Relaxed surfaces of IrGeP (Pmn21)

Miller indices refer to the conventional cell with roughly a = 3.0 Å, b = 5.2 Å, c = 6.0 Å. A slab's termination, or an adsorbate's site, needn't be the most stable one. Unless it was free, the lattice is the bulk crystal's, which may come from another functional.

A (110) slab (10 Ge, 10 Ir and 10 P atoms), relaxed in r2SCAN:
30
Lattice="6.101 0 0 0 6.1217 0 0 0 25.4084" pbc="T T F"
P 3.876 3.22 7.092
Ge 5.296 0.14 7.354
Ir 5.993 2.469 7.66
Ir 3.089 5.292 7.708
Ge 2.235 1.59 7.789
P 0.837 4.6 7.841
P 3.907 4.746 9.72
Ge 5.372 1.647 9.811
Ir 0.054 4.11 10.048
Ir 3.074 0.771 10.242
Ge 2.322 3.159 10.49
P 0.869 0.075 10.598
Ge 5.362 3.048 12.294
P 3.887 6.115 12.287
Ir 0.037 5.422 12.643
Ir 3.088 2.157 12.765
P 0.837 1.464 13.122
Ge 2.311 4.532 13.114
P 3.92 1.383 14.811
Ge 5.372 4.42 14.918
Ir 0.024 0.687 15.166
Ir 3.105 3.469 15.361
Ge 2.322 5.932 15.598
P 0.856 2.833 15.688
P 3.888 2.98 17.567
Ge 5.285 5.989 17.619
Ir 0.038 2.288 17.701
Ir 2.943 5.11 17.749
Ge 2.246 1.318 18.055
P 0.825 4.359 18.316

A (100) slab (20 Ge, 20 Ir and 20 P atoms), relaxed in r2SCAN:
60
Lattice="6.101 0 0 0 10.7775 0 0 0 28.8424" pbc="T T F"
P 0.831 8.493 7.058
Ir 2.968 9.335 7.207
Ge 5.266 10.215 7.274
Ge 2.258 0.538 8.397
P 3.879 7.703 8.492
P 3.973 2.242 8.607
Ir 6.024 1.302 8.734
Ir 0.031 7.038 8.65
Ge 2.24 5.926 8.769
P 0.828 3.129 9.893
Ge 5.359 4.95 9.907
Ir 3.084 3.941 9.994
P 0.863 8.503 10.14
Ir 3.08 9.228 10.125
Ge 5.364 10.252 10.161
Ge 2.332 0.502 11.437
Ir 0.056 1.536 11.514
P 3.918 2.29 11.464
Ge 2.287 5.832 11.576
Ir 0.01 6.831 11.551
P 3.873 7.601 11.556
Ge 5.352 4.885 12.938
P 0.846 3.139 12.96
Ir 3.081 3.9 12.958
P 0.826 8.522 12.98
Ir 3.076 9.305 12.978
Ge 5.351 10.312 12.976
Ge 2.302 0.482 14.377
Ir 0.03 1.473 14.406
P 3.891 2.25 14.416
Ir 0.03 6.862 14.436
P 3.891 7.639 14.427
Ge 2.302 5.871 14.466
P 0.826 3.134 15.863
Ir 3.076 3.916 15.865
Ge 5.351 4.924 15.867
P 0.846 8.528 15.882
Ir 3.081 9.289 15.884
Ge 5.352 10.274 15.905
Ge 2.287 0.443 17.266
Ir 0.01 1.442 17.292
P 3.873 2.213 17.287
Ir 0.056 6.924 17.328
Ge 2.332 5.89 17.405
P 3.918 7.679 17.379
P 0.863 3.115 18.702
Ir 3.08 3.839 18.717
Ge 5.364 4.864 18.681
Ir 3.084 9.33 18.848
P 0.828 8.518 18.95
Ge 5.359 10.339 18.936
Ge 2.24 0.538 20.073
Ir 6.024 6.691 20.108
Ir 0.031 1.649 20.192
P 3.973 7.631 20.235
P 3.879 2.315 20.35
Ge 2.258 5.927 20.446
Ir 2.968 3.946 21.636
Ge 5.266 4.826 21.568
P 0.831 3.104 21.785
